Relaxed structures: P42/nmc ZrO2(001) on Fd-3m Ca2Nb2O7(110)

6 cells of ZrO2(001) on 1 of Ca2Nb2O7(110), with [100] along [1-10]; the film is strained by +2.4% and −3.5% in the plane and +0.5% along its normal. The learned potential PET-MAD placed the film on the substrate, for up to three pairs of terminations. DFT then relaxed up to 6 Å on each side of the interface, with the rest of the substrate held and the rest of the film rigid, and the same atoms of each slab alone.

The interface (20 Ca, 20 Nb, 154 O and 42 Zr atoms), relaxed in r2SCAN+rVV10:
236
Lattice="7.3645 0 0 0 10.415 0 0 0 51.2" pbc="T T F"
O 1.492 2.868 6.584
O 5.863 2.868 6.592
Nb 7.36 3.786 7.085
Ca 3.673 4.006 7.14
O 1.39 5.416 7.354
O 5.986 5.421 7.353
O 3.684 6.147 8.542
Ca 1.875 1.319 8.793
Ca 5.483 1.318 8.796
O 0 7.291 8.817
O 3.678 2.783 8.863
O 0.001 3.284 8.894
Nb 1.745 6.417 8.908
Nb 5.614 6.416 8.91
O 3.681 10.117 8.853
O 7.363 0.307 9.062
O 2.253 7.931 10.065
O 5.115 7.932 10.068
O 1.471 5.232 10.301
O 5.891 5.231 10.302
Nb 3.682 9.238 10.446
Ca 0.001 9.172 10.604
Nb 0 3.808 10.784
Ca 3.682 3.805 10.826
O 2.259 0.065 11.121
O 5.102 0.066 11.124
O 1.462 2.675 11.097
O 5.9 2.676 11.094
O 0 0.596 12.529
Nb 1.841 1.302 12.529
Nb 5.523 1.302 12.529
O 3.682 2.008 12.529
O 0 4.612 12.529
O 3.682 5.207 12.529
Ca 1.841 6.509 12.529
Ca 5.523 6.509 12.529
O 0 7.811 12.529
O 3.682 8.407 12.529
O 2.262 0 13.949
O 5.102 0 13.949
O 1.42 2.604 13.949
O 5.945 2.604 13.949
Nb 0 3.906 14.37
Ca 3.682 3.906 14.37
Ca 0 9.113 14.37
Nb 3.682 9.113 14.37
O 1.42 5.207 14.791
O 5.945 5.207 14.791
O 2.262 7.811 14.791
O 5.102 7.811 14.791
O 0 0 16.211
Ca 1.841 1.302 16.211
Ca 5.523 1.302 16.211
O 3.682 2.604 16.211
O 0 3.2 16.211
O 3.682 5.803 16.211
Nb 1.841 6.509 16.211
Nb 5.523 6.509 16.211
O 0 7.215 16.211
O 3.682 9.819 16.211
O 1.42 5.207 17.631
O 5.945 5.207 17.631
O 2.262 7.811 17.631
O 5.102 7.811 17.631
Nb 0 3.906 18.052
Ca 3.682 3.906 18.052
Ca 0 9.113 18.052
Nb 3.682 9.113 18.052
O 2.262 0 18.474
O 5.102 0 18.474
O 1.42 2.604 18.474
O 5.945 2.604 18.474
O 7.352 0.624 19.884
Nb 1.81 1.22 19.878
Nb 5.448 1.263 19.854
O 3.671 2.06 19.869
O 7.327 4.661 19.924
O 3.691 5.259 19.855
Ca 1.899 6.644 19.852
Ca 5.484 6.633 19.864
O 0.005 7.848 19.886
O 3.704 8.469 19.876
O 2.307 0.068 21.295
O 5.091 0.063 21.297
O 1.408 2.643 21.33
O 5.929 2.647 21.302
Ca 3.664 3.819 21.551
Nb 7.351 3.814 21.651
Ca 0.009 9.142 21.794
Nb 3.712 9.159 21.975
O 1.537 5.234 22.075
O 2.197 7.92 22.142
O 5.821 5.234 22.181
O 5.207 7.932 22.228
O 0.024 0.275 23.319
Ca 5.498 1.253 23.422
Nb 1.795 6.45 23.434
O 3.703 2.698 23.468
Nb 5.6 6.445 23.544
Ca 1.912 1.23 23.568
O 7.253 3.39 23.594
O 3.698 10.002 23.572
O 0.037 7.239 23.663
O 3.68 6.498 23.873
O 1.567 5.202 24.839
O 5.786 5.403 25.1
Ca 3.686 3.703 25.369
Nb 0.121 3.902 25.422
O 1.447 2.708 25.913
O 5.979 3.082 26.27
O 3.754 1.808 26.89
O 6.225 8.469 26.865
O 2.561 9.02 26.895
O 0.135 5.175 26.957
O 3.59 5.305 27.039
O 0.051 0.743 27.258
Zr 5.567 5.318 27.721
Zr 4.391 8.682 27.745
Zr 0.636 9.12 27.683
Zr 1.987 1.698 27.834
Zr 5.6 1.776 27.911
Zr 1.864 5.405 28.094
O 1.324 7.249 28.637
O 4.922 10.393 28.588
O 1.46 3.422 28.73
O 5.247 3.713 28.832
O 5.014 6.909 28.79
O 1.667 0.118 29.111
O 3.545 1.877 29.529
O 7.225 5.353 29.531
O 3.481 8.689 29.648
O 7.04 8.903 29.578
O 6.841 1.819 29.667
O 3.096 5.297 29.752
Zr 3.753 0.082 30.521
Zr 0.16 7.132 30.518
Zr 0.108 3.597 30.554
Zr 3.82 3.553 30.613
Zr 0.168 0.143 30.678
Zr 3.846 7.011 30.668
O 5.571 0.086 31.536
O 1.929 3.516 31.538
O 5.692 7.026 31.548
O 5.641 3.621 31.568
O 1.923 7.085 31.55
O 2.005 0.118 31.661
O 3.824 1.907 32.147
O 0.15 5.279 32.146
O 0.132 8.835 32.144
O 0.125 1.819 32.163
O 3.817 5.322 32.18
O 3.819 8.7 32.18
Zr 1.976 1.843 33.15
Zr 5.658 1.843 33.15
Zr 1.976 5.315 33.15
Zr 5.658 5.315 33.15
Zr 1.976 8.787 33.15
Zr 5.658 8.787 33.15
O 1.976 0.108 34.231
O 5.659 0.108 34.231
O 1.976 3.58 34.231
O 5.659 3.58 34.231
O 1.976 7.051 34.231
O 5.659 7.051 34.231
O 0.135 1.843 34.725
O 3.817 1.843 34.725
O 0.135 5.315 34.725
O 3.817 5.315 34.725
O 0.135 8.787 34.725
O 3.817 8.787 34.725
Zr 0.135 0.107 35.807
Zr 3.817 0.107 35.807
Zr 0.135 3.579 35.807
Zr 3.817 3.579 35.807
Zr 0.135 7.051 35.807
Zr 3.817 7.051 35.807
O 1.976 0.108 36.819
O 5.658 0.108 36.819
O 1.976 3.579 36.819
O 5.658 3.579 36.819
O 1.976 7.051 36.819
O 5.658 7.051 36.819
O 0.135 1.843 37.367
O 3.817 1.843 37.367
O 0.135 5.315 37.367
O 3.817 5.315 37.367
O 0.135 8.787 37.367
O 3.817 8.787 37.367
Zr 1.976 1.843 38.378
Zr 5.658 1.843 38.378
Zr 1.976 5.315 38.378
Zr 5.658 5.315 38.378
Zr 1.976 8.787 38.378
Zr 5.658 8.787 38.378
O 1.979 0.108 39.432
O 5.661 0.108 39.432
O 1.979 3.58 39.432
O 5.661 3.58 39.432
O 1.979 7.051 39.432
O 5.661 7.051 39.432
O 0.13 1.845 40.008
O 3.813 1.845 40.008
O 0.13 5.317 40.008
O 3.813 5.317 40.008
O 0.13 8.788 40.008
O 3.813 8.788 40.008
Zr 0.105 0.109 41.062
Zr 3.788 0.109 41.062
Zr 0.105 3.581 41.062
Zr 3.788 3.581 41.062
Zr 0.105 7.052 41.062
Zr 3.788 7.052 41.062
O 1.95 0.114 41.998
O 5.632 0.114 41.998
O 1.95 3.586 41.998
O 5.632 3.586 41.998
O 1.95 7.057 41.998
O 5.632 7.057 41.998
O 0.109 1.85 42.74
O 3.791 1.85 42.74
O 0.109 5.322 42.74
O 3.791 5.322 42.74
O 0.109 8.794 42.74
O 3.791 8.794 42.74
Zr 1.95 1.847 43.642
Zr 5.632 1.847 43.642
Zr 1.95 5.319 43.642
Zr 5.632 5.319 43.642
Zr 1.95 8.791 43.642
Zr 5.632 8.791 43.642
O 1.949 0.113 44.647
O 5.631 0.113 44.647
O 1.949 3.584 44.647
O 5.631 3.584 44.647
O 1.949 7.056 44.647
O 5.631 7.056 44.647

The strained slab of P42/nmc ZrO2(001) alone (84 O and 42 Zr atoms), relaxed in r2SCAN+rVV10:
126
Lattice="7.3645 0 0 0 10.415 0 0 0 32" pbc="T T F"
O 2.743 5.09 7.123
O 6.426 5.086 7.124
O 2.749 9.02 7.123
O 6.431 9.015 7.122
O 0.133 1.842 7.208
O 3.815 1.858 7.208
Zr 0.859 5.206 7.982
Zr 4.541 5.203 7.983
Zr 0.864 8.903 7.982
Zr 4.547 8.9 7.982
Zr 2.012 1.847 8.098
Zr 5.694 1.849 8.098
O 1.176 7.055 8.747
O 4.858 7.05 8.747
O 1.379 0.151 9.049
O 5.055 0.153 9.043
O 1.372 3.54 9.046
O 5.061 3.543 9.052
O 3.419 5.296 9.844
O 7.106 5.298 9.845
O 3.426 8.809 9.844
O 7.103 8.811 9.843
O 3.186 1.848 9.927
O 6.868 1.845 9.927
Zr 0.148 7.055 10.791
Zr 3.831 7.053 10.791
Zr 0.13 0.123 10.856
Zr 3.811 0.124 10.854
Zr 0.129 3.569 10.855
Zr 3.812 3.569 10.857
O 1.964 7.055 11.724
O 5.647 7.054 11.724
O 1.949 0.095 11.829
O 5.629 0.095 11.828
O 1.946 3.598 11.829
O 5.631 3.598 11.831
O 0.145 1.845 12.406
O 3.827 1.847 12.406
O 0.136 5.34 12.403
O 3.818 5.339 12.403
O 0.136 8.77 12.403
O 3.818 8.768 12.403
Zr 1.98 1.846 13.39
Zr 5.662 1.846 13.39
Zr 1.98 5.317 13.39
Zr 5.662 5.317 13.39
Zr 1.98 8.789 13.39
Zr 5.662 8.789 13.39
O 1.98 0.11 14.471
O 5.663 0.11 14.471
O 1.98 3.582 14.471
O 5.663 3.582 14.471
O 1.98 7.054 14.471
O 5.663 7.054 14.471
O 0.139 1.846 14.965
O 3.821 1.846 14.965
O 0.139 5.318 14.965
O 3.821 5.318 14.965
O 0.139 8.789 14.965
O 3.821 8.789 14.965
Zr 0.139 0.11 16.047
Zr 3.821 0.11 16.047
Zr 0.139 3.582 16.047
Zr 3.821 3.582 16.047
Zr 0.139 7.053 16.047
Zr 3.821 7.053 16.047
O 1.98 0.11 17.058
O 5.662 0.11 17.058
O 1.98 3.582 17.058
O 5.662 3.582 17.058
O 1.98 7.054 17.058
O 5.662 7.054 17.058
O 0.139 1.846 17.607
O 3.821 1.846 17.607
O 0.139 5.317 17.607
O 3.821 5.317 17.607
O 0.139 8.789 17.607
O 3.821 8.789 17.607
Zr 1.98 1.846 18.618
Zr 5.662 1.846 18.618
Zr 1.98 5.317 18.618
Zr 5.662 5.317 18.618
Zr 1.98 8.789 18.618
Zr 5.662 8.789 18.618
O 1.983 0.111 19.672
O 5.665 0.111 19.672
O 1.983 3.582 19.672
O 5.665 3.582 19.672
O 1.983 7.054 19.672
O 5.665 7.054 19.672
O 0.134 1.847 20.248
O 3.816 1.847 20.248
O 0.134 5.319 20.248
O 3.816 5.319 20.248
O 0.134 8.791 20.248
O 3.816 8.791 20.248
Zr 0.109 0.112 21.301
Zr 3.791 0.112 21.301
Zr 0.109 3.583 21.301
Zr 3.791 3.583 21.301
Zr 0.109 7.055 21.301
Zr 3.791 7.055 21.301
O 1.954 0.116 22.238
O 5.636 0.116 22.238
O 1.954 3.588 22.238
O 5.636 3.588 22.238
O 1.954 7.06 22.238
O 5.636 7.06 22.238
O 0.113 1.853 22.98
O 3.795 1.853 22.98
O 0.113 5.324 22.98
O 3.795 5.324 22.98
O 0.113 8.796 22.98
O 3.795 8.796 22.98
Zr 1.954 1.85 23.882
Zr 5.636 1.85 23.882
Zr 1.954 5.322 23.882
Zr 5.636 5.322 23.882
Zr 1.954 8.793 23.882
Zr 5.636 8.793 23.882
O 1.953 0.115 24.887
O 5.635 0.115 24.887
O 1.953 3.587 24.887
O 5.635 3.587 24.887
O 1.953 7.059 24.887
O 5.635 7.059 24.887
